Relaxed structures from a DFT study of an ordered monolayer of the alcohol C12H26O (R-OH → RO* + ½ H2, R = dodecyl) on bare Cu(111)

They can include metastable forms, forms that only their symmetry keeps from distorting, and reference structures, such as a clean host or a free molecule. Many lattices were held, and may come from another functional. Learned potentials proposed many of the starting structures, and made any amorphous part.

A slab (24 C, 28 Cu, 50 H and 2 O atoms), relaxed in rev-vdW-DF2 with the first 14 atoms held:
104
Lattice="-6.2938 6.5407 0 -3.7763 -2.1802 0 0 0 42" pbc="T T F"
Cu -3.776 -0.727 1
Cu -1.259 -0.727 1
Cu -5.035 1.453 1
Cu -2.518 1.453 1
Cu -8.811 3.634 1
Cu -6.294 3.634 1
Cu -3.776 3.634 1
Cu -2.518 -1.453 3.055
Cu -6.294 0.727 3.055
Cu -3.776 0.727 3.055
Cu -1.259 0.727 3.055
Cu -7.553 2.907 3.055
Cu -5.035 2.907 3.055
Cu -6.294 5.087 3.055
Cu -5.042 0.007 5.117
Cu -6.292 6.527 5.116
Cu -2.488 0.009 5.169
Cu -6.292 2.188 5.171
Cu -3.777 2.177 5.163
Cu -5.026 4.347 5.158
Cu -7.55 4.354 5.169
Cu -3.764 -0.727 7.131
Cu -2.5 1.403 7.246
Cu -4.992 1.453 7.212
Cu -8.805 3.639 7.18
Cu -3.808 3.647 7.249
Cu -1.296 -0.697 7.278
Cu -6.293 3.597 7.267
O -6.24 0.703 8.638
O -6.3 5.159 8.683
H -9.236 4.54 9.756
C -5.886 5.714 9.941
C -5.933 0.548 10.025
H -4.942 0.053 10.113
H -5.206 2.561 10.244
H -5.069 5.083 10.345
H -1.565 -0.181 10.513
H -2.907 2.051 10.484
H -6.913 2.351 10.667
C -5.915 1.88 10.755
C -7 5.831 10.97
H -7.354 4.825 11.257
H -3.69 -1.103 11.895
C -0.205 0.053 12.2
C -5.537 1.713 12.227
H -4.506 1.312 12.299
H -4.997 3.784 12.561
H -9.345 3.938 12.569
H -6.191 0.949 12.693
H -2.145 0.594 13.004
C -5.632 3.007 13.033
H -6.67 3.391 12.986
C -1.201 0.132 13.355
H -7.762 5.648 13.677
H -4.263 -0.212 14.251
H -4.173 2.48 14.539
C -5.222 2.835 14.494
C -4.436 -1.263 14.551
H -3.442 -1.663 14.828
H -4.771 4.922 14.853
H -5.834 2.031 14.952
C -5.36 4.109 15.324
H -6.415 4.446 15.306
H -2.579 1.233 15.507
C -1.566 0.88 15.78
H -1.695 -0.172 16.103
H -4.755 0.593 16.647
H -3.84 3.632 16.787
C -4.907 3.932 16.772
C -4.814 -0.47 16.951
H -3.775 -0.774 17.177
H -5.465 3.088 17.228
H -8.326 3.849 17.182
C -5.093 5.177 17.638
H -6.163 5.464 17.643
H -2.931 1.858 17.994
C -1.882 1.589 18.218
H -1.908 0.527 18.536
H -5.145 1.332 19.068
H -7.316 2.52 19.065
C -8.389 2.795 19.074
C -5.148 0.267 19.375
H -5.144 4.107 19.514
H -8.059 4.884 19.544
H -4.091 0.014 19.58
C -8.59 4.012 19.977
H -9.664 4.284 19.995
H -3.237 2.578 20.466
C -5.962 0.11 20.658
H -2.215 1.22 20.94
H -7.029 3.494 21.375
C -8.098 3.779 21.406
H -5.388 1.992 21.546
C -5.415 0.923 21.83
H -8.632 2.909 21.834
H -1.426 -0.679 21.929
H -4.363 0.639 22.01
C -8.277 4.992 22.316
H -3.045 -1.258 22.386
H -3.49 3.247 22.98
C -6.218 0.756 23.119
H -7.916 4.792 23.337
H -2.45 1.884 23.448
H -5.794 1.36 23.937

A slab (24 C, 28 Cu, 50 H and 2 O atoms), relaxed in rev-vdW-DF2 with the first 14 atoms held:
104
Lattice="-6.2938 6.5407 0 -3.7763 -2.1802 0 0 0 42" pbc="T T F"
Cu -3.776 -0.727 1
Cu -1.259 -0.727 1
Cu -5.035 1.453 1
Cu -2.518 1.453 1
Cu -8.811 3.634 1
Cu -6.294 3.634 1
Cu -3.776 3.634 1
Cu -2.518 -1.453 3.055
Cu -6.294 0.727 3.055
Cu -3.776 0.727 3.055
Cu -1.259 0.727 3.055
Cu -7.553 2.907 3.055
Cu -5.035 2.907 3.055
Cu -6.294 5.087 3.055
Cu -5.044 0.009 5.12
Cu -2.515 0.021 5.126
Cu -6.284 6.521 5.121
Cu -6.296 2.194 5.183
Cu -3.785 2.184 5.172
Cu -7.562 4.334 5.166
Cu -5.027 4.354 5.183
Cu -3.766 -0.744 7.145
Cu -1.293 -0.712 7.154
Cu -2.497 1.382 7.236
Cu -4.986 1.456 7.221
Cu -6.304 3.642 7.274
Cu -3.786 3.648 7.257
Cu -8.827 3.671 7.301
O -6.219 0.67 8.623
O -5.683 4.738 8.849
H -7.506 5.674 9.355
C -6.645 5.131 9.831
C -5.963 0.447 10.017
H -4.959 -0.019 10.115
H -5.383 2.493 10.319
H -7.076 4.218 10.279
H -2.931 1.899 10.4
H -3.24 -1.732 10.491
C -6.027 1.739 10.813
H -7.062 2.126 10.764
C -6.067 6.017 10.921
H -8.928 3.359 11.32
H -1.672 0.212 11.675
C -0.782 -0.328 12.054
H -4.547 1.178 12.287
C -5.592 1.545 12.268
H -7.442 5.22 12.375
H -5.113 3.627 12.607
H -6.203 0.75 12.741
H -3.702 -0.751 12.999
C -5.686 2.821 13.106
H -6.738 3.167 13.133
C -3.996 -1.781 13.273
H -9.359 4.255 13.595
H -2.135 0.932 14.133
C -1.197 0.431 14.446
H -4.123 2.293 14.507
C -5.172 2.65 14.537
H -1.485 -0.607 14.7
H -4.674 4.732 14.849
H -5.751 1.852 15.044
C -5.24 3.933 15.368
H -6.289 4.286 15.415
H -4.214 0.002 15.461
C -4.419 -1.06 15.689
H -3.44 -1.506 15.948
H -2.579 1.393 16.618
H -3.638 3.436 16.735
C -4.692 3.773 16.786
C -1.573 1.025 16.897
H -8.009 3.686 17.097
H -1.712 -0.041 17.168
H -5.245 2.963 17.304
C -8.545 2.87 17.624
H -5.824 5.378 17.699
H -4.733 0.686 17.852
C -4.849 -0.383 18.117
H -3.833 -0.735 18.382
H -6.9 2.395 18.948
C -7.96 2.709 19.027
H -2.998 2.045 19.071
C -1.989 1.673 19.334
H -7.539 4.808 19.352
H -4.706 4.061 19.547
H -2.12 0.603 19.587
C -8.047 3.975 19.879
H -9.108 4.28 19.976
H -5.071 1.301 20.306
C -5.253 0.239 20.565
H -4.265 -0.169 20.856
H -6.38 3.502 21.169
C -7.437 3.812 21.272
H -3.396 2.803 21.474
H -7.02 5.927 21.62
C -2.43 2.346 21.758
H -7.945 2.981 21.797
H -2.651 1.287 21.979
C -7.521 5.081 22.12
H -2.278 -1.168 22.291
H -5.444 1.907 22.84
C -5.667 0.841 23.019
H -7.047 4.945 23.105
H -4.734 0.361 23.359
H -6.393 0.785 23.846

A slab (24 C, 28 Cu, 50 H and 2 O atoms), relaxed in rev-vdW-DF2 with the first 14 atoms held:
104
Lattice="-6.2938 6.5407 0 -3.7763 -2.1802 0 0 0 42" pbc="T T F"
Cu -3.776 -0.727 1
Cu -1.259 -0.727 1
Cu -5.035 1.453 1
Cu -2.518 1.453 1
Cu -8.811 3.634 1
Cu -6.294 3.634 1
Cu -3.776 3.634 1
Cu -2.518 -1.453 3.055
Cu -6.294 0.727 3.055
Cu -3.776 0.727 3.055
Cu -1.259 0.727 3.055
Cu -7.553 2.907 3.055
Cu -5.035 2.907 3.055
Cu -6.294 5.087 3.055
Cu -2.525 0.016 5.127
Cu -7.542 4.346 5.137
Cu -5.035 4.348 5.127
Cu -3.763 -2.163 5.15
Cu -5.028 -0.001 5.165
Cu -6.285 2.184 5.199
Cu -3.77 2.196 5.159
Cu -7.564 5.799 7.149
Cu -5.055 1.486 7.232
Cu -2.48 1.468 7.207
Cu -8.811 3.636 7.194
Cu -3.768 -0.823 7.276
Cu -6.308 3.671 7.272
Cu -3.734 3.66 7.27
O -3.76 0.704 8.595
O -4.971 4.322 8.754
H -8.106 3.892 9.699
C -8.608 2.931 9.947
C -3.815 0.892 10.013
H -1.714 0.442 10.19
H -3.831 1.977 10.198
H -5.844 5.362 10.326
H -4.773 0.477 10.386
H -6.843 1.885 10.547
H -2.775 -0.836 10.818
C -2.645 0.26 10.762
C -7.793 2.215 11.012
H -4.558 3.489 11.34
H -6.958 4.008 11.893
H -2.284 1.948 12.054
C -2.533 0.876 12.162
C -7.488 3.094 12.224
H -0.543 0.113 12.567
H -3.527 0.851 12.652
H -8.435 3.439 12.684
H -5.703 2.024 12.813
C -1.513 0.22 13.093
H -1.843 -0.806 13.34
C -6.648 2.37 13.278
H -7.178 1.453 13.604
H -4.658 -0.171 14.132
H -5.793 4.145 14.17
C -1.308 1.019 14.382
C -6.322 3.229 14.497
H -2.296 1.229 14.839
H -9.521 4.414 14.943
H -7.266 3.577 14.962
H -4.536 2.157 15.086
C -0.416 0.33 15.414
C -5.482 2.505 15.548
H -7.178 5.918 15.726
H -6.011 1.589 15.876
H -3.419 -0.052 16.337
H -4.629 4.284 16.431
C -3.924 -0.987 16.647
C -5.163 3.373 16.763
H -4.891 -0.672 17.087
H -6.112 3.73 17.212
H -8.42 4.524 17.28
H -3.385 2.311 17.395
C -3.088 -1.684 17.72
C -4.339 2.662 17.835
H -6.122 6.114 18.047
H -4.872 1.75 18.166
H -2.284 0.118 18.608
H -7.29 2.279 18.713
C -2.813 -0.799 18.934
C -4.046 3.548 19.046
H -3.777 -0.452 19.356
H -5.005 3.901 19.475
H -7.325 4.716 19.619
H -6.042 0.336 19.721
C -8.297 5.054 20.033
C -3.234 2.855 20.139
H -8.821 4.135 20.356
H -3.759 1.936 20.462
H -1.227 0.326 20.915
H -6.227 2.483 21.024
C -1.753 -0.59 21.245
C -6.754 1.568 21.353
H -2.725 -0.249 21.649
H -3.949 4.09 21.76
H -6.264 4.928 21.981
H -4.974 0.535 22.083
C -7.245 5.269 22.353
C -5.953 0.88 22.458
H -7.777 4.385 22.742
H -2.711 2.177 22.845
H -7.064 5.952 23.199
H -5.767 1.56 23.305

A slab (12 C, 16 Cu, 25 H and 1 O atoms), relaxed in rev-vdW-DF2 with the first 8 atoms held:
54
Lattice="-2.5175 4.3604 0 -3.7763 -2.1802 0 0 0 42" pbc="T T F"
Cu -3.776 -0.727 1
Cu -1.259 -0.727 1
Cu -5.035 1.453 1
Cu -2.518 1.453 1
Cu -2.517 -1.454 3.055
Cu -3.776 0.727 3.055
Cu -1.259 0.727 3.055
Cu -2.517 2.907 3.055
Cu -3.768 -2.162 5.122
Cu -5.019 0 5.123
Cu -2.507 0.009 5.165
Cu -3.736 2.205 5.174
Cu -5.011 1.47 7.141
Cu -3.735 -0.7 7.202
Cu -2.543 1.498 7.28
Cu -3.752 3.597 7.274
O -1.203 0.754 8.644
H -4.428 0.762 9.974
C -0.963 0.822 10.053
H -3.693 -1.665 10.245
H -2.276 2.469 10.517
C -4.978 0.039 10.611
H -1.625 0.089 10.562
H -4.335 2.328 12.019
H -3.433 -0.045 12.121
C -4.517 0.173 12.066
C -4.78 1.552 12.673
H -1.237 1.582 12.689
H -5.87 1.749 12.684
H -1.565 -0.495 14.06
H -3.131 1.526 14.073
C -4.223 1.707 14.09
H -3.074 -1.109 14.747
H -4.65 0.918 14.741
C -4.499 3.074 14.715
H -1.286 1.031 16.104
H -2.823 3.066 16.089
C -3.917 3.23 16.121
C -1.689 0.23 16.756
H -2.783 0.393 16.797
H -4.323 2.431 16.774
H -3.783 -1.958 18.12
H -4.766 0.363 18.165
C -1.102 0.382 18.16
H -1.499 -0.424 18.808
C -1.395 1.734 18.807
H -2.489 1.897 18.843
H -3.498 -0.468 20.175
C -4.591 -0.305 20.215
H -4.487 1.873 20.239
C -4.885 1.049 20.855
H -1.217 1.067 20.854
H -2.194 3.393 20.961
H -4.435 1.133 21.857

A slab (12 C, 16 Cu, 25 H and 1 O atoms), relaxed in rev-vdW-DF2 with the first 8 atoms held:
54
Lattice="5.035 0 0 2.5175 4.3604 0 0 0 42" pbc="T T F"
Cu 2.518 1.453 1
Cu 5.035 1.453 1
Cu 3.776 3.634 1
Cu 6.294 3.634 1
Cu 1.259 0.727 3.055
Cu 3.776 0.727 3.055
Cu 2.518 2.907 3.055
Cu 5.035 2.907 3.055
Cu 0.012 0.006 5.118
Cu 2.513 0.003 5.11
Cu 1.262 2.167 5.122
Cu 3.782 2.177 5.194
Cu 6.298 3.631 7.104
Cu 2.554 1.465 7.237
Cu 3.776 3.604 7.221
Cu 5.008 1.473 7.27
O 1.296 0.703 8.649
C 1.52 0.478 10.045
H 3.314 1.645 10.02
H 4.513 3.845 10.167
H 0.539 0.442 10.562
H 1.901 2.525 10.637
C 2.416 1.543 10.662
H 3.322 0.186 12.076
C 2.835 1.181 12.089
H 4.663 2.335 12.058
H 1.939 1.068 12.73
C 3.791 2.188 12.726
H 3.297 3.177 12.799
H 4.785 0.772 14.023
C 4.286 1.758 14.107
H 6.104 2.931 14.073
H 3.419 1.597 14.778
C 5.248 2.755 14.753
H 4.743 3.736 14.86
H 1.24 1.319 16.003
C 5.77 2.299 16.115
H 2.548 3.482 16.085
H 4.914 2.118 16.794
C 6.732 3.291 16.767
H 6.222 4.267 16.892
H 2.739 1.845 17.994
C 2.225 2.819 18.121
H 4.036 4.006 18.118
H 6.406 2.619 18.797
C 3.177 3.809 18.789
H 5.181 0.423 18.912
H 4.21 2.365 20.022
C 3.693 3.335 20.149
H 2.991 0.184 20.177
H 2.832 3.134 20.813
C 4.633 4.337 20.814
H 1.605 0.938 20.994
H 5.002 3.968 21.784

A slab (12 C, 16 Cu, 25 H and 1 O atoms), relaxed in rev-vdW-DF2 with the first 8 atoms held:
54
Lattice="5.035 0 0 2.5175 4.3604 0 0 0 42" pbc="T T F"
Cu 2.518 1.453 1
Cu 5.035 1.453 1
Cu 3.776 3.634 1
Cu 6.294 3.634 1
Cu 1.259 0.727 3.055
Cu 3.776 0.727 3.055
Cu 2.518 2.907 3.055
Cu 5.035 2.907 3.055
Cu 2.535 0.006 5.135
Cu 5.03 0.006 5.137
Cu 1.263 2.183 5.119
Cu 3.785 2.171 5.133
Cu 3.786 3.641 7.123
Cu 5.012 1.44 7.238
Cu 2.546 1.456 7.204
Cu 6.297 3.673 7.247
O 1.276 2.165 8.648
H 3.395 3 9.924
C 1.519 1.965 10.042
H 1.907 0.938 10.186
H 5.591 2.035 10.589
C 2.514 2.973 10.599
H 7.101 3.986 10.571
H 3.442 1.613 11.994
C 2.954 2.607 12.018
H 4.776 3.774 11.984
H 0.892 0.238 12.742
H 2.064 2.488 12.667
C 3.91 3.613 12.656
H 4.917 2.189 13.933
C 4.415 3.172 14.029
H 6.232 4.347 13.996
H 3.552 3.002 14.703
C 5.377 4.167 14.677
H 2.354 0.786 14.789
H 6.405 2.727 15.924
H 5.197 0.529 16.008
C 5.9 3.707 16.037
C 4.345 0.338 16.689
H 5.046 3.525 16.718
H 3.836 1.315 16.811
H 2.863 3.252 17.921
H 1.647 1.054 18.042
C 7.388 4.228 18.045
C 0.787 0.859 18.712
H 6.532 4.033 18.719
H 5.307 1.833 18.83
H 4.333 3.78 19.954
C 1.299 0.39 20.074
H 3.116 1.596 20.1
H 0.437 0.194 20.738
C 2.239 1.395 20.736
H 1.73 2.358 20.907
H 2.605 1.032 21.71

A slab (12 C, 20 Cu, 25 H and 1 O atoms), relaxed in rev-vdW-DF2 with the first 10 atoms held:
58
Lattice="-5.035 4.3604 0 -3.7763 -2.1802 0 0 0 42" pbc="T T F"
Cu -3.776 -0.727 1
Cu -1.259 -0.727 1
Cu -7.552 1.453 1
Cu -5.035 1.453 1
Cu -2.518 1.453 1
Cu -2.518 -1.453 3.055
Cu -6.294 0.727 3.055
Cu -3.776 0.727 3.055
Cu -1.259 0.727 3.055
Cu -5.035 2.907 3.055
Cu -2.53 -0.017 5.132
Cu -0.004 0 5.142
Cu -6.28 2.146 5.145
Cu -3.783 2.147 5.137
Cu -5.044 -0.022 5.192
Cu -7.56 1.441 7.188
Cu -2.502 1.444 7.217
Cu -6.286 3.599 7.177
Cu -3.772 -0.824 7.275
Cu -5.098 1.478 7.31
O -3.749 0.687 8.638
H -1.449 0.119 9.781
H -2.539 -1.259 10
C -3.507 0.657 10.05
C -2.32 -0.238 10.371
H -3.322 1.694 10.397
H -4.422 0.29 10.559
H -4.914 3.534 11.503
H -5.992 2.15 11.719
C -1.946 -0.29 11.851
C -5.772 3.167 12.103
H -1.726 0.73 12.221
H -2.807 -0.654 12.446
H -3.298 2.556 13.225
H -4.371 1.167 13.443
C -5.367 3.083 13.573
C -4.156 2.186 13.821
H -5.152 4.101 13.956
H -6.225 2.713 14.17
H -5.462 -0.615 14.955
H -2.765 0.185 15.194
C -3.754 2.108 15.294
C -2.547 1.209 15.556
H -7.316 0.948 15.668
H -4.616 1.745 15.888
H -3.858 -1.589 16.709
C -2.148 1.154 17.03
H -6.207 3.584 16.963
C -0.948 0.251 17.311
H -5.7 -0.001 17.387
H -3.013 0.81 17.63
H -7.288 1.795 18.477
C -0.552 0.212 18.788
H -4.619 2.617 18.772
H -4.098 -0.941 19.128
C -4.393 3.658 19.059
H -1.42 -0.12 19.387
H -7.887 1.477 20.123

A slab (12 C, 20 Cu, 25 H and 1 O atoms), relaxed in rev-vdW-DF2 with the first 10 atoms held:
58
Lattice="-5.035 4.3604 0 -3.7763 -2.1802 0 0 0 42" pbc="T T F"
Cu -3.776 -0.727 1
Cu -1.259 -0.727 1
Cu -7.552 1.453 1
Cu -5.035 1.453 1
Cu -2.518 1.453 1
Cu -2.518 -1.453 3.055
Cu -6.294 0.727 3.055
Cu -3.776 0.727 3.055
Cu -1.259 0.727 3.055
Cu -5.035 2.907 3.055
Cu -5.038 -0.008 5.128
Cu -2.515 -0.022 5.109
Cu -6.302 2.148 5.16
Cu -3.806 2.163 5.19
Cu -5.015 4.326 5.16
Cu -3.764 -0.747 7.189
Cu -1.248 -0.706 7.193
Cu -2.515 1.385 7.151
Cu -5.02 1.412 7.301
Cu -7.57 1.465 7.332
O -6.256 1.373 8.865
H -2.989 1.549 9.254
H -4.285 -0.232 9.663
C -6.368 0.276 9.782
C -5.061 -0.113 10.45
H -1.709 -0.049 10.502
H -3.362 2.714 10.536
H -4.716 0.699 11.117
C -1.424 0.751 11.216
H -8.135 2.418 11.232
H -2.259 0.829 11.939
C -3.933 -1.854 11.956
H -5.654 2.577 11.99
H -3.633 -1.061 12.668
C -5.369 3.369 12.71
H -3.274 2.818 12.807
H -6.226 3.461 13.406
H -4.634 0.822 13.55
C -4.134 2.927 13.495
H -7.621 1.546 14.205
C -4.34 1.62 14.26
H -2.253 1.054 14.359
H -5.199 1.731 14.95
C -3.111 1.167 15.049
H -3.622 -0.935 15.096
C -3.325 -0.141 15.81
H -2.818 1.961 15.763
H -1.24 -0.713 15.908
H -4.181 -0.028 16.502
C -2.099 -0.603 16.598
H -7.672 1.667 16.621
H -1.808 0.186 17.318
C -7.357 2.443 17.344
H -5.266 1.818 17.439
H -3.171 -1.799 18.042
C -6.129 1.954 18.112
H -6.323 0.99 18.609
H -5.829 2.677 18.889

A slab (12 C, 20 Cu, 25 H and 1 O atoms), relaxed in rev-vdW-DF2 with the first 10 atoms held:
58
Lattice="-5.035 4.3604 0 -3.7763 -2.1802 0 0 0 42" pbc="T T F"
Cu -3.776 -0.727 1
Cu -1.259 -0.727 1
Cu -7.552 1.453 1
Cu -5.035 1.453 1
Cu -2.518 1.453 1
Cu -2.518 -1.453 3.055
Cu -6.294 0.727 3.055
Cu -3.776 0.727 3.055
Cu -1.259 0.727 3.055
Cu -5.035 2.907 3.055
Cu -5.045 -0.017 5.135
Cu -2.519 -0.004 5.138
Cu -6.298 2.143 5.142
Cu -5.02 4.323 5.143
Cu -3.788 2.154 5.189
Cu -3.764 -0.769 7.179
Cu -5.008 1.435 7.243
Cu -6.296 3.613 7.188
Cu -2.508 1.357 7.253
Cu -7.609 1.471 7.3
O -6.287 0.68 8.645
H -2.776 0.582 9.872
H -4.878 -1.084 10.118
C -6.317 0.517 10.072
H -3.569 2.915 10.429
H -5.639 1.263 10.533
C -2.141 1.28 10.455
H -2.558 -1.156 11.588
C -2.278 0.957 11.942
H -5.921 3.66 11.938
C -1.936 -0.505 12.235
H -3.316 1.161 12.272
H -5.404 -0.559 12.544
H -7.467 1.347 13.31
C -2.136 -0.905 13.696
H -5.794 1.785 13.685
H -3.186 -0.703 13.99
C -6.847 1.987 13.969
H -1.511 -0.263 14.347
H -3.605 1.65 15.046
H -5.707 -0.104 15.425
C -7.069 1.578 15.424
H -8.121 1.787 15.705
C -2.983 2.288 15.703
H -6.449 2.216 16.084
H -3.534 -0.219 16.8
H -1.861 0.202 17.185
C -3.213 1.892 17.161
H -4.264 2.11 17.435
C -2.913 0.423 17.455
H -6.368 0.351 17.818
H -8.512 2.267 18.573
C -3.153 0.037 18.915
H -6.835 2.688 18.984
C -2.855 -1.434 19.201
H -4.204 0.262 19.179
H -2.531 0.678 19.567
H -3.047 -1.693 20.253
